Relaxed structures from a DFT study of In on Ga's site at the threading edge (a-type) dislocation in GaN (P63mc)

They can include metastable forms and reference structures, such as a clean host or a free molecule. Learned potentials proposed many of the starting structures, and made any amorphous part.

The defect in the dipole's cell (Ga339InN340), relaxed in r2SCAN:
680
Lattice="27.1054 0 -0.0001 1.511 27.6512 -0.0001 0 0 10.3674" pbc="T T T"
Ga 16.184 1.618 0
Ga 22.867 1.609 0
Ga 12.815 1.777 0
Ga 26.255 1.764 0
Ga 2.561 1.947 0
Ga 9.423 1.958 0
Ga 4.124 4.742 0.001
Ga 7.866 4.761 0.001
Ga 17.975 9.803 0.001
Ga 21.075 9.769 0.001
Ga 24.166 9.848 0.002
Ga 14.909 9.938 0.001
Ga 27.198 10.041 0.001
Ga 11.895 10.13 0.001
Ga 19.52 12.54 0.002
Ga 22.58 12.562 0.002
Ga 16.49 12.678 0.001
Ga 25.596 12.752 0.001
Ga 13.499 12.892 0
Ga 10.526 13.123 0
Ga 4.454 13.265 -0.001
Ga 7.515 13.286 0
Ga 18.031 15.394 0.003
Ga 24.04 15.442 0.004
Ga 15.068 15.656 -0.001
Ga 26.991 15.76 -0.001
Ga 12.074 15.86 0.002
Ga 2.903 15.971 0.002
Ga 9.045 16.013 0.003
Ga 5.972 16.054 0.002
Ga 19.597 18.071 0.009
Ga 22.462 18.099 0.01
Ga 13.672 18.606 0.003
Ga 1.299 18.684 0.003
Ga 10.61 18.748 0.004
Ga 4.391 18.797 0.003
Ga 7.507 18.817 0.003
Ga 18.551 21.094 -0.001
Ga 23.516 21.127 0.003
Ga 15.42 21.314 0.013
Ga 26.655 21.363 0.013
Ga 2.717 21.502 0.004
Ga 12.276 21.46 0.003
Ga 5.909 21.566 0.003
Ga 9.101 21.55 0.003
Ga 17.449 23.911 0.007
Ga 24.626 23.934 0.007
Ga 14.098 24.103 0.003
Ga 27.996 24.129 0.004
Ga 10.789 24.244 0.001
Ga 4.218 24.26 0.002
Ga 7.507 24.299 0.001
Ga 15.926 26.675 0.002
Ga 26.157 26.681 0.002
Ga 2.458 26.861 0.002
Ga 12.541 26.856 0.002
Ga 5.841 27.009 0
Ga 9.172 27.007 0
N 17.978 9.812 1.946
N 21.078 9.776 1.945
N 24.171 9.856 1.945
N 14.906 9.951 1.948
N 11.879 10.145 1.946
N 27.212 10.053 1.944
N 3.036 10.377 1.924
N 8.944 10.42 1.925
N 5.989 10.652 1.901
N 19.526 12.556 1.937
N 22.574 12.578 1.936
N 16.501 12.699 1.943
N 25.584 12.771 1.94
N 13.508 12.914 1.945
N 1.438 13.066 1.938
N 10.533 13.136 1.939
N 4.439 13.294 1.93
N 7.527 13.315 1.931
N 21.037 15.287 1.916
N 18.042 15.42 1.936
N 24.028 15.466 1.936
N 15.079 15.681 1.944
N 26.979 15.781 1.941
N 12.085 15.879 1.944
N 2.89 15.99 1.941
N 9.057 16.032 1.942
N 5.972 16.069 1.941
N 19.571 18.097 1.92
N 22.49 18.117 1.92
N 16.681 18.436 1.935
N 25.377 18.496 1.934
N 13.672 18.623 1.947
N 1.298 18.698 1.945
N 4.391 18.805 1.947
N 7.511 18.824 1.948
N 10.616 18.76 1.948
N 18.535 21.152 1.947
N 23.521 21.177 1.949
N 19.522 1.526 1.963
N 16.19 1.587 1.966
N 22.861 1.574 1.966
N 26.256 1.733 1.964
N 12.814 1.752 1.965
N 2.565 1.921 1.967
N 9.419 1.935 1.968
N 5.996 2.099 1.974
N 17.882 4.275 1.96
N 21.165 4.261 1.959
N 24.474 4.336 1.961
N 14.586 4.372 1.961
N 0.733 4.5 1.963
N 11.242 4.54 1.964
N 4.17 4.714 1.972
N 7.818 4.733 1.973
N 19.525 7.006 1.954
N 22.734 7.029 1.954
N 16.324 7.072 1.955
N 25.956 7.144 1.954
N 13.121 7.213 1.956
N 2.094 7.363 1.952
N 9.893 7.416 1.954
N 5.213 7.8 1.952
N 6.781 7.811 1.952
N 15.445 21.309 1.966
N 26.628 21.353 1.965
N 2.707 21.494 1.956
N 9.105 21.546 1.955
N 12.288 21.457 1.956
N 5.908 21.56 1.955
N 17.485 23.888 1.975
N 24.588 23.906 1.975
N 14.111 24.076 1.964
N 27.984 24.097 1.964
N 4.213 24.238 1.962
N 10.795 24.224 1.962
N 7.508 24.282 1.961
N 19.349 26.453 1.974
N 22.718 26.453 1.974
N 15.929 26.643 1.966
N 26.154 26.644 1.966
N 2.455 26.828 1.965
N 12.544 26.827 1.965
N 5.836 26.981 1.967
N 9.177 26.981 1.967
N 21.032 23.609 2.121
Ga 19.908 19.943 2.428
Ga 22.151 19.963 2.425
Ga 17.85 0.669 2.59
Ga 21.195 0.668 2.591
Ga 14.467 0.831 2.593
Ga 24.592 0.829 2.594
Ga 0.895 1.012 2.595
Ga 11.08 1.014 2.594
Ga 4.312 1.183 2.592
Ga 7.679 1.184 2.592
Ga 16.217 3.437 2.592
Ga 19.521 3.376 2.591
Ga 22.832 3.422 2.592
Ga 12.88 3.592 2.593
Ga 26.188 3.57 2.593
Ga 2.486 3.76 2.597
Ga 9.498 3.777 2.597
Ga 5.996 3.976 2.598
Ga 17.909 6.119 2.592
Ga 21.135 6.104 2.592
Ga 14.686 6.216 2.592
Ga 24.375 6.176 2.592
Ga 0.53 6.335 2.591
Ga 11.449 6.38 2.591
Ga 3.82 6.537 2.593
Ga 8.176 6.559 2.594
Ga 19.52 8.845 2.594
Ga 16.402 8.913 2.595
Ga 22.65 8.866 2.594
Ga 25.758 8.98 2.596
Ga 13.323 9.056 2.596
Ga 1.702 9.187 2.597
Ga 10.292 9.248 2.597
Ga 4.612 9.556 2.59
Ga 7.379 9.572 2.59
Ga 17.979 11.644 2.594
Ga 21.058 11.604 2.593
Ga 24.133 11.687 2.594
Ga 14.943 11.794 2.595
Ga 27.155 11.894 2.593
Ga 11.945 11.996 2.593
Ga 3.009 12.198 2.592
Ga 8.973 12.241 2.593
Ga 5.989 12.407 2.592
Ga 19.511 14.373 2.588
Ga 22.576 14.395 2.588
Ga 16.493 14.532 2.592
Ga 25.589 14.602 2.592
Ga 13.52 14.762 2.592
Ga 1.443 14.897 2.592
Ga 10.527 14.967 2.593
Ga 4.45 15.097 2.595
Ga 7.508 15.119 2.595
Ga 21.038 17.084 2.567
Ga 18.046 17.245 2.581
Ga 24.025 17.29 2.582
Ga 15.119 17.529 2.588
Ga 26.949 17.619 2.589
Ga 12.106 17.716 2.593
Ga 2.871 17.812 2.594
Ga 5.956 17.89 2.595
Ga 9.049 17.855 2.595
Ga 16.939 20.258 2.595
Ga 25.128 20.311 2.598
Ga 1.154 20.521 2.596
Ga 13.823 20.454 2.595
Ga 4.325 20.631 2.594
Ga 10.675 20.59 2.593
Ga 7.504 20.653 2.593
Ga 19.127 22.903 2.619
Ga 22.941 22.924 2.62
Ga 15.732 23.128 2.589
Ga 26.349 23.167 2.59
Ga 2.583 23.322 2.591
Ga 12.414 23.288 2.59
Ga 5.872 23.393 2.592
Ga 9.138 23.38 2.591
Ga 21.032 25.534 2.612
Ga 17.589 25.722 2.591
Ga 24.485 25.736 2.592
Ga 14.193 25.908 2.593
Ga 27.9 25.925 2.594
Ga 4.177 26.075 2.592
Ga 7.507 26.123 2.592
Ga 10.83 26.064 2.592
N 17.913 6.124 4.546
N 21.129 6.111 4.545
N 14.71 6.216 4.545
N 24.35 6.182 4.544
N 0.449 6.327 4.541
N 11.534 6.367 4.542
N 3.563 6.495 4.521
N 8.439 6.515 4.522
N 19.517 8.839 4.538
N 16.404 8.903 4.538
N 22.644 8.86 4.538
N 13.341 9.041 4.538
N 25.743 8.969 4.536
N 1.664 9.169 4.532
N 10.334 9.225 4.533
N 4.54 9.541 4.502
N 7.454 9.558 4.503
N 17.968 11.628 4.533
N 21.057 11.591 4.532
N 24.142 11.671 4.532
N 14.937 11.779 4.536
N 27.16 11.881 4.533
N 11.942 11.977 4.536
N 3.005 12.193 4.524
N 8.979 12.235 4.525
N 5.99 12.372 4.512
N 19.5 14.344 4.52
N 22.589 14.366 4.52
N 16.49 14.523 4.531
N 25.594 14.595 4.531
N 13.514 14.744 4.537
N 1.448 14.888 4.531
N 10.521 14.956 4.534
N 4.455 15.082 4.529
N 7.501 15.102 4.529
N 21.04 17.005 4.486
N 18.077 17.243 4.515
N 23.997 17.29 4.517
N 15.141 17.516 4.537
N 26.929 17.611 4.535
N 12.113 17.706 4.54
N 2.864 17.805 4.538
N 9.047 17.846 4.539
N 5.952 17.883 4.538
N 20.246 19.86 4.508
N 21.815 19.874 4.508
N 4.306 20.634 4.547
N 10.691 20.589 4.548
N 7.503 20.655 4.547
N 17.845 0.696 4.558
N 21.199 0.697 4.558
N 14.467 0.854 4.557
N 24.591 0.857 4.557
N 0.893 1.039 4.558
N 11.082 1.036 4.558
N 4.316 1.215 4.562
N 7.675 1.214 4.562
N 19.52 3.392 4.553
N 22.831 3.442 4.553
N 16.217 3.454 4.553
N 12.888 3.606 4.553
N 26.18 3.589 4.553
N 2.473 3.774 4.561
N 9.512 3.787 4.561
N 5.997 4.035 4.574
N 17.108 20.248 4.552
N 24.961 20.304 4.553
N 13.882 20.45 4.552
N 28.202 20.521 4.551
N 19.184 22.936 4.588
N 22.885 22.958 4.588
N 15.759 23.135 4.555
N 26.323 23.179 4.555
N 2.572 23.336 4.554
N 12.424 23.298 4.554
N 5.868 23.406 4.552
N 9.14 23.391 4.552
N 21.033 25.58 4.591
N 17.594 25.741 4.56
N 24.48 25.759 4.559
N 14.197 25.927 4.558
N 27.895 25.949 4.557
N 4.178 26.1 4.557
N 7.506 26.142 4.556
N 10.828 26.086 4.557
Ga 4.886 7.718 5.087
Ga 7.112 7.733 5.087
Ga 19.651 18.1 5.135
Ga 22.412 18.122 5.139
Ga 19.521 1.549 5.183
Ga 16.187 1.612 5.182
Ga 22.863 1.603 5.183
Ga 12.817 1.773 5.184
Ga 26.252 1.76 5.184
Ga 2.559 1.944 5.184
Ga 9.425 1.955 5.184
Ga 5.996 2.131 5.181
Ga 17.883 4.289 5.181
Ga 21.163 4.277 5.182
Ga 14.592 4.386 5.18
Ga 24.467 4.354 5.18
Ga 0.713 4.513 5.178
Ga 11.263 4.549 5.178
Ga 4.124 4.742 5.185
Ga 7.867 4.759 5.185
Ga 19.523 7.01 5.182
Ga 22.72 7.033 5.181
Ga 16.335 7.073 5.181
Ga 25.911 7.146 5.18
Ga 13.168 7.21 5.179
Ga 1.947 7.355 5.18
Ga 10.044 7.404 5.18
Ga 17.974 9.804 5.185
Ga 21.075 9.77 5.184
Ga 24.166 9.848 5.185
Ga 14.911 9.942 5.184
Ga 27.196 10.045 5.185
Ga 11.896 10.131 5.184
Ga 3.014 10.377 5.18
Ga 8.97 10.417 5.18
Ga 5.991 10.577 5.168
Ga 19.519 12.539 5.184
Ga 22.581 12.561 5.184
Ga 16.496 12.69 5.184
Ga 25.59 12.763 5.183
Ga 13.501 12.896 5.184
Ga 1.445 13.058 5.183
Ga 10.527 13.124 5.184
Ga 4.453 13.266 5.183
Ga 7.515 13.287 5.184
Ga 21.039 15.251 5.18
Ga 18.052 15.418 5.176
Ga 24.02 15.465 5.176
Ga 15.077 15.663 5.184
Ga 26.984 15.768 5.184
Ga 12.079 15.863 5.186
Ga 2.898 15.973 5.186
Ga 9.047 16.014 5.187
Ga 5.971 16.056 5.186
Ga 16.726 18.414 5.188
Ga 25.336 18.477 5.189
Ga 13.693 18.605 5.188
Ga 1.279 18.684 5.188
Ga 10.619 18.748 5.188
Ga 4.383 18.797 5.188
Ga 7.507 18.817 5.187
Ga 18.847 21.094 5.158
Ga 23.213 21.118 5.159
Ga 15.551 21.293 5.172
Ga 26.525 21.342 5.173
Ga 2.673 21.496 5.184
Ga 9.112 21.547 5.185
Ga 12.322 21.454 5.184
Ga 5.899 21.564 5.185
Ga 21.033 23.695 5.201
Ga 17.502 23.897 5.185
Ga 24.572 23.918 5.186
Ga 14.125 24.086 5.184
Ga 27.969 24.111 5.184
Ga 10.799 24.237 5.184
Ga 4.208 24.253 5.184
Ga 7.507 24.294 5.184
Ga 19.337 26.492 5.186
Ga 22.73 26.495 5.186
Ga 15.933 26.665 5.186
Ga 26.15 26.671 5.186
Ga 12.546 26.848 5.185
Ga 2.452 26.853 5.185
Ga 5.839 27.005 5.184
Ga 9.174 27.003 5.184
N 19.522 1.524 7.149
N 16.189 1.588 7.148
N 22.863 1.575 7.148
N 26.256 1.732 7.148
N 12.814 1.751 7.148
N 17.882 4.275 7.143
N 21.165 4.261 7.143
N 24.474 4.336 7.144
N 14.586 4.372 7.145
N 0.733 4.499 7.147
N 11.242 4.539 7.148
N 19.525 7.005 7.137
N 22.734 7.028 7.137
N 16.324 7.071 7.138
N 25.956 7.144 7.138
N 13.121 7.213 7.139
N 2.094 7.364 7.136
N 9.893 7.416 7.137
N 5.213 7.8 7.135
N 6.781 7.811 7.136
N 17.977 9.811 7.129
N 21.078 9.774 7.128
N 24.171 9.855 7.128
N 14.907 9.952 7.131
N 11.879 10.146 7.129
N 27.211 10.054 7.127
N 3.036 10.378 7.108
N 8.944 10.42 7.108
N 5.989 10.653 7.085
N 19.525 12.551 7.119
N 22.575 12.573 7.119
N 16.504 12.701 7.124
N 25.581 12.774 7.122
N 13.51 12.915 7.129
N 1.436 13.068 7.121
N 10.534 13.137 7.123
N 4.438 13.295 7.114
N 7.527 13.316 7.114
N 21.037 15.272 7.103
N 18.051 15.421 7.109
N 24.017 15.469 7.109
N 15.084 15.683 7.127
N 26.973 15.783 7.125
N 12.087 15.88 7.128
N 2.887 15.991 7.124
N 9.058 16.032 7.125
N 5.971 16.07 7.125
N 19.605 18.079 7.057
N 22.45 18.109 7.063
N 16.701 18.435 7.128
N 25.355 18.495 7.129
N 13.682 18.623 7.13
N 1.288 18.698 7.129
N 4.387 18.804 7.13
N 7.511 18.824 7.131
N 10.62 18.76 7.131
N 18.65 21.116 7.083
N 23.409 21.141 7.085
N 15.463 21.315 7.119
N 26.611 21.359 7.118
N 2.7 21.494 7.133
N 9.107 21.546 7.136
N 12.295 21.458 7.134
N 5.906 21.56 7.136
N 17.477 23.878 7.145
N 24.597 23.896 7.145
N 14.11 24.074 7.144
N 27.985 24.095 7.143
N 4.213 24.237 7.144
N 10.796 24.224 7.144
N 7.508 24.281 7.144
N 26.154 26.64 7.15
N 2.455 26.827 7.147
N 12.544 26.826 7.148
N 5.836 26.981 7.15
N 2.565 1.92 7.15
N 9.419 1.935 7.151
N 5.996 2.099 7.157
N 4.17 4.714 7.156
N 7.818 4.733 7.156
N 21.032 23.623 7.202
N 19.337 26.458 7.152
N 22.73 26.459 7.152
N 15.93 26.639 7.15
N 9.177 26.981 7.15
Ga 17.845 0.672 7.777
Ga 21.199 0.671 7.777
Ga 14.467 0.83 7.776
Ga 24.592 0.828 7.776
Ga 0.896 1.012 7.778
Ga 11.08 1.014 7.777
Ga 4.312 1.183 7.775
Ga 7.679 1.184 7.775
Ga 16.216 3.437 7.775
Ga 19.521 3.375 7.775
Ga 22.833 3.422 7.775
Ga 12.88 3.592 7.776
Ga 26.188 3.57 7.776
Ga 2.486 3.759 7.781
Ga 9.498 3.777 7.78
Ga 5.996 3.977 7.781
Ga 17.909 6.119 7.776
Ga 21.135 6.103 7.776
Ga 14.686 6.216 7.776
Ga 24.375 6.176 7.775
Ga 0.53 6.335 7.775
Ga 11.449 6.38 7.775
Ga 3.82 6.537 7.776
Ga 8.176 6.559 7.777
Ga 19.52 8.843 7.778
Ga 16.401 8.912 7.779
Ga 22.651 8.864 7.778
Ga 25.759 8.979 7.78
Ga 13.324 9.056 7.779
Ga 1.702 9.188 7.78
Ga 10.292 9.248 7.78
Ga 4.612 9.556 7.774
Ga 7.379 9.573 7.773
Ga 17.978 11.641 7.778
Ga 21.058 11.6 7.777
Ga 24.134 11.684 7.778
Ga 14.944 11.795 7.778
Ga 27.153 11.895 7.776
Ga 11.946 11.997 7.777
Ga 3.008 12.198 7.776
Ga 8.974 12.241 7.776
Ga 5.989 12.408 7.776
Ga 19.508 14.361 7.777
Ga 22.579 14.383 7.777
Ga 16.496 14.531 7.776
Ga 25.585 14.603 7.775
Ga 13.522 14.763 7.776
Ga 1.44 14.898 7.777
Ga 10.529 14.968 7.777
Ga 4.448 15.098 7.779
Ga 7.508 15.119 7.778
Ga 21.036 17.046 7.774
Ga 18.049 17.221 7.78
Ga 24.02 17.268 7.782
Ga 15.122 17.527 7.78
Ga 26.944 17.617 7.781
Ga 12.109 17.717 7.778
Ga 2.867 17.813 7.779
Ga 5.955 17.89 7.778
Ga 9.05 17.855 7.778
Ga 16.909 20.267 7.782
Ga 25.155 20.322 7.781
Ga 1.151 20.523 7.772
Ga 13.825 20.457 7.771
Ga 4.323 20.632 7.774
Ga 10.676 20.591 7.773
Ga 7.504 20.653 7.775
Ga 19.097 22.897 7.767
Ga 22.971 22.919 7.767
Ga 15.722 23.132 7.776
Ga 26.36 23.171 7.777
Ga 2.585 23.322 7.774
Ga 12.412 23.288 7.773
Ga 5.872 23.392 7.774
Ga 9.138 23.38 7.774
Ga 21.033 25.562 7.764
Ga 17.586 25.717 7.777
Ga 24.488 25.731 7.778
Ga 14.191 25.908 7.775
Ga 27.902 25.925 7.776
Ga 4.177 26.075 7.775
Ga 7.507 26.123 7.775
Ga 10.829 26.064 7.775
Ga 19.625 19.75 7.897
Ga 22.435 19.779 7.908
N 17.837 0.709 9.744
N 21.207 0.711 9.744
N 14.464 0.861 9.74
N 24.595 0.865 9.739
N 0.896 1.045 9.741
N 11.079 1.042 9.741
N 4.317 1.218 9.746
N 7.674 1.217 9.746
N 19.52 3.396 9.736
N 22.833 3.447 9.736
N 16.215 3.458 9.736
N 12.887 3.609 9.737
N 26.181 3.592 9.736
N 2.474 3.776 9.744
N 9.511 3.789 9.745
N 17.913 6.125 9.729
N 21.129 6.112 9.729
N 14.71 6.218 9.728
N 24.35 6.183 9.728
N 0.45 6.327 9.724
N 11.533 6.367 9.725
N 3.563 6.495 9.705
N 8.438 6.516 9.705
N 19.517 8.839 9.722
N 16.404 8.902 9.722
N 22.644 8.86 9.721
N 13.339 9.039 9.721
N 25.743 8.968 9.719
N 1.665 9.166 9.715
N 10.333 9.224 9.717
N 4.541 9.54 9.685
N 7.454 9.557 9.686
N 17.969 11.626 9.717
N 21.057 11.59 9.716
N 24.141 11.67 9.716
N 14.932 11.772 9.719
N 27.165 11.873 9.716
N 11.94 11.974 9.72
N 3.008 12.19 9.707
N 8.979 12.233 9.708
N 5.991 12.37 9.696
N 19.5 14.346 9.707
N 22.59 14.368 9.706
N 16.474 14.502 9.712
N 25.609 14.575 9.711
N 13.506 14.738 9.72
N 1.456 14.882 9.715
N 10.518 14.953 9.717
N 4.459 15.079 9.712
N 7.501 15.1 9.713
N 21.039 17.036 9.682
N 18.029 17.19 9.701
N 24.042 17.238 9.702
N 15.108 17.502 9.721
N 26.961 17.597 9.719
N 12.097 17.701 9.723
N 2.879 17.8 9.72
N 9.042 17.843 9.721
N 5.956 17.881 9.721
N 19.642 19.785 9.679
N 22.419 19.819 9.692
N 16.86 20.26 9.723
N 25.209 20.318 9.722
N 1.179 20.523 9.725
N 13.798 20.452 9.726
N 4.332 20.633 9.727
N 10.664 20.589 9.728
N 7.502 20.654 9.728
N 19.004 22.882 9.713
N 23.067 22.91 9.712
N 15.706 23.15 9.744
N 26.377 23.194 9.743
N 2.591 23.343 9.737
N 12.404 23.305 9.738
N 5.873 23.408 9.735
N 9.135 23.394 9.735
N 21.033 25.662 9.72
N 17.584 25.752 9.745
N 24.491 25.772 9.744
N 14.187 25.939 9.74
N 27.906 25.963 9.739
N 4.182 26.106 9.74
N 7.506 26.146 9.739
N 10.823 26.091 9.741
N 5.997 4.037 9.757
Ga 4.886 7.717 10.27
Ga 7.112 7.733 10.271
In 21.032 23.558 10.326
Ga 19.521 1.552 10.365
Ga 5.997 2.133 10.365
Ga 17.882 4.29 10.365
Ga 21.163 4.279 10.365
Ga 14.591 4.388 10.364
Ga 24.468 4.356 10.364
Ga 0.714 4.515 10.362
Ga 11.262 4.55 10.361
Ga 19.523 7.01 10.366
Ga 22.72 7.033 10.365
Ga 16.335 7.073 10.365
Ga 25.912 7.146 10.363
Ga 13.166 7.21 10.363
Ga 1.948 7.354 10.364
Ga 10.043 7.404 10.364
Ga 3.014 10.375 10.363
Ga 8.969 10.417 10.363
Ga 5.991 10.576 10.352
Ga 1.448 13.054 10.366
Ga 21.039 15.265 10.364
Ga 16.693 18.411 10.357
Ga 25.366 18.475 10.358
Ga 19.341 26.504 10.365
Ga 22.726 26.506 10.366
